Relaxed structures: Fm-3m BaF2(111) on R-3m CdCl2(0001)

3 cells of BaF2(111) on 4 of CdCl2(0001), with [11-2] along [1-210]; the film is strained by +1.9% and +1.9% in the plane and −1.4% along its normal. The learned potential PET-MAD placed the film on the substrate, for up to three pairs of terminations. DFT then relaxed up to 6 Å on each side of the interface, with the rest of the substrate held and the rest of the film rigid, and the same atoms of each slab alone.

The interface (18 Ba, 16 Cd, 32 Cl and 36 F atoms), relaxed in r2SCAN+rVV10:
102
Lattice="7.6803 0 0 -3.8401 6.6513 0 0 0 56" pbc="T T F"
Cl 1.917 1.107 6.967
Cl 5.757 1.107 6.967
Cl -0.003 4.432 6.967
Cl 3.837 4.432 6.967
Cd 1.918 3.325 8.41
Cd 5.758 3.325 8.41
Cd -0.002 6.651 8.41
Cd 3.838 6.651 8.41
Cl -0.003 2.217 9.846
Cl 3.838 2.217 9.846
Cl -1.923 5.542 9.846
Cl 1.918 5.542 9.846
Cl 0 0 12.808
Cl 3.84 0 12.808
Cl -1.92 3.326 12.808
Cl 1.92 3.326 12.808
Cd 0 2.217 14.247
Cd 3.84 2.217 14.247
Cd -1.92 5.543 14.247
Cd 1.92 5.543 14.247
Cl 1.92 1.109 15.686
Cl 5.76 1.109 15.686
Cl 0 4.434 15.686
Cl 3.84 4.434 15.686
Cl 0 2.217 18.6
Cl 3.84 2.217 18.6
Cl -1.92 5.543 18.6
Cl 1.92 5.543 18.6
Cd 1.92 1.109 20.039
Cd 5.76 1.109 20.039
Cd 0 4.434 20.039
Cd 3.84 4.434 20.039
Cl 0 0 21.478
Cl 3.84 0 21.478
Cl -1.92 3.326 21.478
Cl 1.92 3.326 21.478
Cl 1.932 1.139 24.434
Cl 5.78 1.128 24.417
Cl 0.046 4.449 24.412
Cl 3.859 4.487 24.425
Cd 3.875 0.038 25.832
Cd -1.898 3.352 25.814
Cd 0.032 0.017 25.886
Cd 1.93 3.368 25.872
Cl -0.006 2.22 27.29
Cl 3.839 2.289 27.265
Cl -1.831 5.551 27.268
Cl 1.945 5.59 27.325
F 4.68 1.434 30.049
F 0.828 3.683 29.992
F -3.053 5.902 30.031
Ba 3.375 3.675 30.743
Ba -0.459 5.886 30.743
Ba -0.461 1.458 30.757
F 2.103 1.46 31.609
F -1.74 3.682 31.608
F 2.094 5.879 31.622
F -0.46 1.46 33.372
F 3.381 3.673 33.361
F -0.462 5.892 33.361
Ba 2.102 1.458 34.23
Ba -1.741 3.676 34.231
Ba 2.099 5.891 34.232
F 4.66 1.458 35.09
F 0.82 3.675 35.09
F -3.02 5.892 35.09
F 2.101 1.46 36.887
F -1.739 3.677 36.887
F 2.101 5.894 36.887
Ba 4.661 1.459 37.741
Ba 0.82 3.676 37.741
Ba -3.02 5.894 37.741
F -0.46 1.458 38.594
F 3.38 3.675 38.594
F -0.46 5.892 38.594
F 4.661 1.46 40.391
F 0.821 3.677 40.391
F -3.019 5.894 40.391
Ba -0.46 1.459 41.245
Ba 3.381 3.676 41.245
Ba -0.46 5.894 41.245
F 2.1 1.458 42.098
F -1.74 3.675 42.098
F 2.1 5.892 42.098
F -0.459 1.46 43.894
F 3.381 3.677 43.894
F -0.459 5.894 43.894
Ba 2.095 1.459 44.759
Ba -1.745 3.676 44.759
Ba 2.095 5.893 44.759
F 4.66 1.459 45.631
F 0.82 3.676 45.631
F -3.02 5.893 45.631
F 2.101 1.454 47.388
F -1.739 3.671 47.388
F 2.101 5.889 47.388
Ba 4.658 1.452 48.253
Ba 0.818 3.669 48.253
Ba -3.022 5.886 48.253
F -0.458 1.454 49.021
F 3.382 3.671 49.021
F -0.458 5.888 49.021

The strained slab of Fm-3m BaF2(111) alone (18 Ba and 36 F atoms), relaxed in r2SCAN+rVV10:
54
Lattice="7.6803 0 0 -3.8401 6.6513 0 0 0 33.6" pbc="T T F"
F 4.662 1.463 7.279
F 0.824 3.681 7.275
F -3.018 5.898 7.273
Ba -0.46 1.462 8.043
Ba 3.38 3.679 8.041
Ba -0.46 5.896 8.042
F 2.102 1.46 8.907
F -1.739 3.677 8.905
F 2.1 5.896 8.907
F -0.459 1.463 10.66
F 3.383 3.679 10.66
F -0.458 5.896 10.66
Ba 2.101 1.459 11.532
Ba -1.738 3.677 11.532
Ba 2.102 5.894 11.532
F 4.663 1.461 12.396
F 0.822 3.678 12.396
F -3.018 5.895 12.396
F 2.103 1.463 14.192
F -1.737 3.68 14.192
F 2.103 5.897 14.192
Ba 4.663 1.462 15.046
Ba 0.823 3.68 15.046
Ba -3.017 5.897 15.046
F -0.458 1.461 15.9
F 3.382 3.678 15.9
F -0.458 5.895 15.9
F 4.664 1.463 17.696
F 0.824 3.68 17.696
F -3.017 5.897 17.696
Ba -0.457 1.462 18.55
Ba 3.383 3.68 18.55
Ba -0.457 5.897 18.55
F 2.103 1.461 19.403
F -1.738 3.678 19.403
F 2.102 5.895 19.403
F -0.457 1.463 21.2
F 3.384 3.68 21.2
F -0.457 5.897 21.2
Ba 2.098 1.462 22.064
Ba -1.742 3.679 22.064
Ba 2.098 5.896 22.064
F 4.663 1.462 22.936
F 0.823 3.679 22.936
F -3.017 5.896 22.936
F 2.104 1.458 24.693
F -1.736 3.675 24.693
F 2.104 5.892 24.693
Ba 4.661 1.455 25.558
Ba 0.821 3.672 25.558
Ba -3.02 5.889 25.558
F -0.456 1.457 26.327
F 3.385 3.674 26.327
F -0.456 5.891 26.327
